Relaxed structures from a DFT study of a Si dangling bond (backed by three C) near the interface of SiO2 on the polar faces of 4H-SiC (model 2)

They can include metastable forms and reference structures, such as a clean host or a free molecule. Learned potentials proposed many of the starting structures, and made any amorphous part.

A reaction's end (C91H9O62Si119, net moment 1 μB), relaxed in HSE06:
281
Lattice="11.0972 0 0 -0.4268 11.089 0 -0.5752 0.4311 25.8088" pbc="T T T"
C 1.586 0.624 0.69
C 9.679 1.319 0.668
C 3.686 2.872 0.714
C 8.817 4.26 0.743
C 5.819 5.073 0.706
C 2.791 5.804 0.734
C 7.072 10.176 0.673
C 4.119 10.984 0.692
C 6.684 2.066 0.779
C 0.701 3.565 0.816
C -0.187 6.51 0.785
C 7.957 7.255 0.781
C 4.961 7.998 0.767
C 1.959 8.74 0.785
C 10.1 9.476 0.786
Si 3.266 1.137 1.347
Si 5.401 3.317 1.33
Si 3.68 9.232 1.322
Si 8.805 10.698 1.304
Si 6.253 0.353 1.358
Si 0.282 1.827 1.353
Si 8.394 2.543 1.354
Si 2.401 4.076 1.39
Si 10.506 4.781 1.412
Si 7.546 5.526 1.352
Si 4.511 6.291 1.355
Si 1.525 7.027 1.392
Si 9.653 7.758 1.386
Si 6.662 8.465 1.375
Si 0.707 9.992 1.35
C 6.248 0.353 3.244
C 3.265 1.115 3.238
C 0.272 1.832 3.244
C 8.39 2.565 3.244
C 5.398 3.33 3.227
C 7.528 5.526 3.245
C 4.529 6.275 3.246
C 3.684 9.251 3.226
C 0.698 9.991 3.243
C 8.79 10.708 3.213
C 2.406 4.064 3.269
C 10.511 4.793 3.285
C 1.545 7.021 3.271
C 9.66 7.755 3.269
C 6.671 8.489 3.26
Si 1.556 0.614 3.875
Si 9.662 1.336 3.864
Si 6.675 2.087 3.859
Si 3.693 2.836 3.875
Si 0.697 3.559 3.888
Si 8.802 4.291 3.88
Si 5.817 5.046 3.867
Si 2.827 5.787 3.886
Si -0.158 6.525 3.892
Si 7.953 7.256 3.875
Si 4.957 8.006 3.861
Si 1.976 8.757 3.866
Si 10.086 9.488 3.859
Si 7.098 10.214 3.867
Si 4.111 10.965 3.865
C 9.667 1.347 5.749
C 6.67 2.095 5.746
C 4.956 8.002 5.744
C 10.091 9.489 5.745
C 7.102 10.226 5.747
C 1.554 0.617 5.762
C 3.689 2.831 5.764
C 0.699 3.564 5.774
C 8.804 4.295 5.762
C 5.815 5.041 5.752
C 2.828 5.781 5.764
C -0.151 6.523 5.768
C 7.955 7.254 5.754
C 1.975 8.752 5.75
C 4.108 10.968 5.75
Si 10.943 0.12 6.391
Si 7.957 0.871 6.369
Si 4.969 1.6 6.392
Si 1.982 2.337 6.404
Si 10.089 3.069 6.399
Si 7.096 3.815 6.394
Si 4.111 4.557 6.398
Si 1.125 5.29 6.406
Si 9.243 6.018 6.38
Si 6.241 6.765 6.369
Si 3.243 7.509 6.373
Si 0.269 8.253 6.386
Si 8.386 8.989 6.364
Si 5.387 9.73 6.364
Si 2.403 10.473 6.391
C 7.962 0.887 8.25
C 3.23 7.504 8.25
C 8.387 8.989 8.241
C 5.387 9.728 8.244
C 4.971 1.603 8.289
C 1.981 2.339 8.3
C 10.093 3.074 8.296
C 7.096 3.821 8.292
C 4.109 4.559 8.295
C 1.128 5.289 8.303
C 9.256 6.009 8.258
C 6.243 6.763 8.252
C 0.268 8.251 8.28
C 2.402 10.474 8.285
C -0.584 11.21 8.287
Si 7.977 7.242 8.825
Si 4.935 7.988 8.832
Si 7.107 10.248 8.818
Si 1.546 0.615 8.919
Si 9.663 1.355 8.919
Si 6.68 2.098 8.917
Si 3.69 2.835 8.923
Si 0.7 3.567 8.934
Si 8.809 4.302 8.918
Si 5.814 5.052 8.919
Si 2.83 5.791 8.928
Si -0.15 6.525 8.916
Si 1.975 8.745 8.901
Si 10.084 9.48 8.898
Si 4.117 10.959 8.894
C 7.986 7.234 10.668
C 4.925 7.976 10.681
C 7.113 10.256 10.659
C 1.543 0.619 10.814
C 9.663 1.352 10.82
C 6.687 2.095 10.818
C 3.69 2.837 10.813
C 0.699 3.574 10.83
C 8.803 4.306 10.815
C 5.81 5.049 10.822
C 2.83 5.798 10.833
C -0.149 6.533 10.815
C 1.984 8.751 10.787
C 10.085 9.477 10.787
C 4.125 10.955 10.779
Si 6.673 8.491 11.089
Si 6.274 0.347 11.393
Si 3.267 1.099 11.41
Si 10.506 4.81 11.447
Si 7.523 5.565 11.409
Si 9.638 7.75 11.409
Si 3.71 9.218 11.393
Si 0.701 9.97 11.424
Si 8.788 10.7 11.395
Si 0.265 1.855 11.478
Si 8.394 2.581 11.479
Si 5.4 3.314 11.464
Si 2.409 4.071 11.464
Si 4.538 6.294 11.461
Si 1.557 7.048 11.464
C 6.669 8.482 12.812
C 6.307 0.315 13.298
C 3.288 1.087 13.291
C 10.489 4.832 13.334
C 7.506 5.601 13.304
C 9.602 7.753 13.335
C 3.758 9.21 13.293
C 0.703 9.96 13.321
C 8.768 10.665 13.288
C 0.251 1.87 13.419
C 8.405 2.584 13.419
C 5.408 3.293 13.384
C 2.415 4.078 13.366
C 4.549 6.308 13.44
C 1.555 7.087 13.377
Si 7.776 7.433 13.828
Si 5.208 8.071 13.848
Si 7.049 9.974 13.811
Si 4.174 10.94 13.831
Si 1.566 0.605 13.906
Si 3.678 2.799 13.949
Si 5.84 5.047 13.947
Si -0.182 6.567 13.939
Si 10.07 9.46 13.869
Si 9.644 1.259 14.009
Si 6.703 2.025 13.975
Si 0.68 3.637 13.991
Si 8.775 4.377 13.96
Si 2.804 5.826 14.021
Si 2.055 8.825 13.996
C 6.683 8.505 15.122
O 9.961 9.429 15.5
O 4.278 10.855 15.456
O 9.673 0.885 15.634
O 6.76 1.881 15.603
O 3.596 2.668 15.572
O 0.671 3.98 15.616
O 8.606 4.535 15.599
O 6.008 5.057 15.58
O -0.054 6.495 15.579
O 2.246 9.191 15.632
O 2.508 5.813 15.664
H 1.054 1.439 16.221
Si 1.01 5.454 16.247
H 6.698 8.517 16.206
H 0.791 2.103 16.424
Si 7.305 4.829 16.529
Si 3.191 10.233 16.478
Si 9.566 10.613 16.5
Si 3.562 1.997 17.032
O 2.922 0.485 17.097
Si 6.579 2.112 17.19
O 8.299 10.204 17.446
O 7.01 3.618 17.53
O 7.517 6.073 17.515
O -0.285 10.773 17.512
O 5.056 1.865 17.611
O 4.038 9.514 17.64
O 0.84 5.544 17.845
O 2.772 3.028 17.995
O 7.511 1.238 18.14
O 5.791 7.71 18.48
Si 7.905 11.105 18.744
O 0.739 1.791 18.929
Si 6.904 6.626 18.896
Si 4.49 8.574 18.851
Si 0.147 0.337 18.981
O 3.283 7.552 19.092
Si 1.93 2.754 19.346
Si 0.558 5.421 19.439
O 9.707 0.447 19.473
O 8.106 7.426 19.589
O 1.105 3.999 19.922
O 6.343 5.483 19.926
O 10.122 5.752 19.866
O -0.506 8.327 19.945
O 7.034 10.407 19.894
O 0.649 10.611 20.025
O 4.749 9.357 20.247
O 3.79 5.255 20.317
Si 9.502 7.187 20.32
O 5.298 0.818 20.389
O 2.923 2.129 20.445
O 1.419 6.432 20.352
Si 2.995 6.653 20.385
Si 5.683 10.572 20.759
Si 5.23 4.844 20.924
Si 0.175 9.403 20.953
Si 4.347 1.87 21.144
O 5.221 3.24 21.112
O 3.484 7.402 21.724
O 9.169 7.412 21.897
O 1.375 8.843 21.854
O 10.11 9.865 21.985
O 6.027 10.617 22.346
O 5.378 5.436 22.431
O 3.985 1.215 22.585
Si 2.691 8.42 22.672
Si 9.322 8.739 22.821
O 3.525 9.731 23.097
O 7.974 9.366 23.403
Si 6.995 10.629 23.641
Si 3.087 11.187 23.643
O 8.158 0.976 23.777
Si 5.5 4.712 23.863
O 1.475 11.071 23.882
O 7.012 4.2 23.98
O -0.419 1.158 24.101
O 1.896 2.5 24.149
O 4.576 3.383 24.059
O 2.697 4.941 24.082
O 2.445 7.634 24.058
O 10.201 8.296 24.104
O 9.346 3.366 24.216
O 8.962 6.001 24.23
O 0.448 6.032 24.252
Si 1.091 1.169 24.642
Si 9.281 1.796 24.609
Si 3.069 3.476 24.678
Si 8.384 4.576 24.711
Si 1.989 6.232 24.709
Si 10.249 6.826 24.768
O 4.141 0.533 25.073
O 5.22 5.769 25.077
O 6.253 10.381 25.059
H 6.103 2.448 25.496
H 0.122 4.019 25.531
H 7.364 7.711 25.494
H 4.419 8.417 25.482
H 1.352 9.157 25.501
H 9.554 9.857 25.504

A reaction's end (C91H9O62Si119, net moment 1 μB), relaxed in HSE06:
281
Lattice="11.0972 0 0 -0.4268 11.089 0 -0.5752 0.4311 25.8088" pbc="T T T"
C 1.586 0.624 0.689
C 9.679 1.319 0.667
C 3.686 2.872 0.714
C 8.817 4.261 0.742
C 5.818 5.073 0.706
C 2.791 5.804 0.733
C 7.071 10.176 0.672
C 4.118 10.984 0.693
C 6.683 2.066 0.779
C 0.7 3.565 0.816
C -0.187 6.51 0.786
C 7.956 7.255 0.781
C 4.96 7.998 0.767
C 1.959 8.74 0.785
C 10.098 9.476 0.785
Si 3.265 1.137 1.347
Si 5.4 3.317 1.329
Si 3.679 9.231 1.322
Si 0.706 9.992 1.35
Si 8.804 10.698 1.303
Si 6.252 0.353 1.358
Si 0.281 1.827 1.352
Si 8.393 2.543 1.353
Si 2.401 4.076 1.389
Si 10.505 4.781 1.412
Si 7.545 5.526 1.352
Si 4.51 6.291 1.355
Si 1.524 7.027 1.392
Si 9.652 7.758 1.385
Si 6.661 8.464 1.375
C 6.246 0.353 3.244
C 3.264 1.115 3.237
C 0.27 1.832 3.244
C 8.388 2.565 3.244
C 5.397 3.33 3.227
C 7.526 5.526 3.245
C 4.527 6.275 3.246
C 3.683 9.251 3.226
C 0.697 9.99 3.243
C 8.788 10.708 3.212
C 2.404 4.064 3.268
C 10.509 4.793 3.285
C 1.544 7.021 3.271
C 9.658 7.755 3.269
C 6.67 8.488 3.259
Si 1.554 0.614 3.875
Si 9.66 1.336 3.863
Si 6.673 2.087 3.858
Si 3.692 2.836 3.875
Si 0.696 3.559 3.888
Si 8.8 4.291 3.88
Si 5.815 5.046 3.867
Si 2.825 5.787 3.885
Si -0.16 6.525 3.891
Si 7.951 7.255 3.875
Si 4.955 8.006 3.861
Si 1.974 8.757 3.866
Si 10.084 9.488 3.859
Si 7.096 10.214 3.867
Si 4.109 10.964 3.865
C 9.664 1.347 5.748
C 6.667 2.094 5.745
C 4.953 8.001 5.744
C 10.088 9.489 5.745
C 7.099 10.225 5.747
C 4.105 10.967 5.75
C 1.552 0.617 5.762
C 3.686 2.831 5.764
C 0.697 3.564 5.773
C 8.801 4.295 5.761
C 5.812 5.041 5.752
C 2.825 5.781 5.764
C -0.153 6.523 5.768
C 7.953 7.254 5.755
C 1.972 8.751 5.75
Si 10.94 0.119 6.39
Si 7.954 0.87 6.368
Si 4.966 1.6 6.392
Si 1.979 2.337 6.403
Si 10.086 3.069 6.397
Si 7.093 3.815 6.394
Si 4.108 4.557 6.399
Si 1.123 5.29 6.405
Si 9.24 6.018 6.38
Si 6.238 6.765 6.37
Si 3.241 7.509 6.373
Si 0.266 8.253 6.386
Si 8.383 8.989 6.364
Si 5.384 9.73 6.364
Si 2.401 10.472 6.391
C 7.957 0.887 8.248
C 3.227 7.503 8.25
C 8.383 8.989 8.242
C 5.383 9.727 8.245
C 4.968 1.602 8.289
C 1.978 2.339 8.298
C 10.089 3.073 8.294
C 7.093 3.821 8.292
C 4.106 4.559 8.296
C 1.125 5.29 8.302
C 9.253 6.01 8.258
C 6.239 6.763 8.253
C 0.265 8.251 8.28
C 2.398 10.473 8.285
C -0.588 11.209 8.286
Si 7.973 7.242 8.826
Si 4.931 7.988 8.834
Si 7.103 10.248 8.818
Si 1.543 0.615 8.918
Si 9.658 1.354 8.916
Si 6.676 2.098 8.917
Si 3.686 2.834 8.923
Si 0.697 3.568 8.93
Si 8.805 4.302 8.918
Si 5.81 5.052 8.92
Si 2.826 5.791 8.929
Si -0.154 6.526 8.917
Si 1.972 8.744 8.901
Si 10.08 9.479 8.898
Si 4.114 10.958 8.895
C 7.981 7.234 10.67
C 4.92 7.976 10.682
C 7.108 10.255 10.659
C 1.538 0.618 10.81
C 9.657 1.352 10.815
C 6.682 2.094 10.818
C 3.686 2.836 10.813
C 0.694 3.574 10.824
C 8.799 4.306 10.814
C 5.806 5.049 10.823
C 2.825 5.798 10.835
C -0.152 6.533 10.816
C 1.981 8.749 10.788
C 10.081 9.475 10.788
C 4.12 10.956 10.78
Si 6.668 8.491 11.091
Si 6.27 0.347 11.394
Si 3.26 1.099 11.411
Si 10.503 4.81 11.444
Si 7.519 5.565 11.409
Si 9.635 7.749 11.411
Si 3.705 9.218 11.395
Si 0.698 9.969 11.421
Si 8.784 10.7 11.394
Si 0.258 1.856 11.466
Si 8.388 2.581 11.476
Si 5.395 3.313 11.466
Si 2.404 4.069 11.463
Si 4.534 6.293 11.464
Si 1.554 7.047 11.467
C 6.664 8.481 12.814
C 6.299 0.315 13.3
C 3.271 1.084 13.29
C 10.488 4.829 13.331
C 7.502 5.6 13.304
C 9.6 7.751 13.34
C 3.754 9.21 13.297
C 0.701 9.963 13.313
C 8.762 10.665 13.289
C 0.245 1.868 13.393
C 8.4 2.585 13.415
C 5.401 3.29 13.388
C 2.41 4.074 13.364
C 4.545 6.306 13.444
C 1.551 7.088 13.383
Si 7.772 7.433 13.829
Si 7.043 9.974 13.812
Si 4.163 10.944 13.831
Si 1.547 0.609 13.898
Si -0.185 6.56 13.943
Si 5.203 8.07 13.851
Si 10.07 9.462 13.866
Si 9.645 1.264 13.997
Si 6.7 2.024 13.976
Si 3.668 2.793 13.951
Si 0.676 3.625 13.982
Si 8.773 4.376 13.955
Si 5.836 5.044 13.95
Si 2.798 5.821 14.024
Si 2.05 8.83 13.999
C 6.679 8.506 15.124
H 1.528 0.584 15.366
O 9.978 9.443 15.499
O 4.26 10.876 15.458
O 9.702 0.905 15.625
O 6.765 1.88 15.604
O 3.578 2.654 15.575
O 0.671 3.937 15.615
O 8.611 4.537 15.594
O 6.011 5.051 15.584
O -0.058 6.463 15.582
O 2.241 9.208 15.635
O 2.5 5.789 15.665
Si 1.004 5.416 16.247
H 6.695 8.518 16.208
H 0.856 1.919 16.484
Si 7.314 4.83 16.528
Si 3.192 10.242 16.49
Si 9.587 10.633 16.493
Si 3.564 2.003 17.045
O 2.941 0.487 17.15
Si 6.588 2.118 17.19
O 8.32 10.218 17.436
O 7.034 3.618 17.531
O 7.525 6.075 17.513
O -0.266 10.808 17.504
O 5.063 1.892 17.612
O 4.055 9.507 17.629
O 0.833 5.51 17.845
O 2.776 3.041 18.007
O 7.51 1.233 18.14
O 5.804 7.711 18.48
Si 7.915 11.106 18.74
Si 4.502 8.574 18.847
O 0.742 1.805 18.948
Si 6.913 6.624 18.895
Si 0.155 0.349 18.983
O 3.296 7.551 19.085
Si 1.94 2.762 19.359
Si 0.563 5.415 19.442
O 9.714 0.451 19.472
O 8.113 7.423 19.591
O 1.121 4.005 19.949
O 6.348 5.483 19.925
O 10.129 5.749 19.873
O -0.503 8.328 19.944
O 7.044 10.402 19.888
O 0.654 10.612 20.021
O 4.755 9.361 20.242
O 3.795 5.255 20.316
O 1.424 6.443 20.336
Si 9.509 7.186 20.323
O 5.313 0.821 20.389
O 2.935 2.127 20.45
Si 3.002 6.655 20.379
Si 5.694 10.571 20.754
Si 5.235 4.846 20.924
Si 0.179 9.405 20.951
Si 4.36 1.869 21.147
O 5.23 3.241 21.115
O 3.487 7.404 21.719
O 9.176 7.413 21.899
O 1.378 8.845 21.852
O 10.114 9.867 21.983
O 6.037 10.612 22.342
O 5.38 5.439 22.431
O 3.997 1.212 22.587
Si 2.693 8.42 22.67
Si 9.329 8.741 22.822
O 3.528 9.729 23.098
O 7.981 9.367 23.406
Si 6.999 10.628 23.641
Si 3.091 11.187 23.643
O 8.16 0.976 23.776
Si 5.501 4.713 23.863
O 1.478 11.073 23.88
O 7.012 4.2 23.979
O -0.417 1.159 24.1
O 1.898 2.5 24.148
O 4.577 3.384 24.059
O 2.697 4.941 24.082
O 2.445 7.633 24.055
O 10.208 8.296 24.105
O 9.346 3.366 24.216
O 8.962 6.002 24.231
O 0.448 6.031 24.253
Si 1.092 1.169 24.641
Si 9.282 1.797 24.609
Si 3.07 3.477 24.678
Si 8.385 4.577 24.711
Si 1.989 6.232 24.708
Si 10.25 6.826 24.768
O 4.142 0.532 25.074
O 5.22 5.77 25.077
O 6.254 10.381 25.058
H 6.102 2.448 25.495
H 0.121 4.019 25.531
H 7.363 7.711 25.494
H 4.417 8.417 25.482
H 1.351 9.156 25.501
H 9.552 9.857 25.504
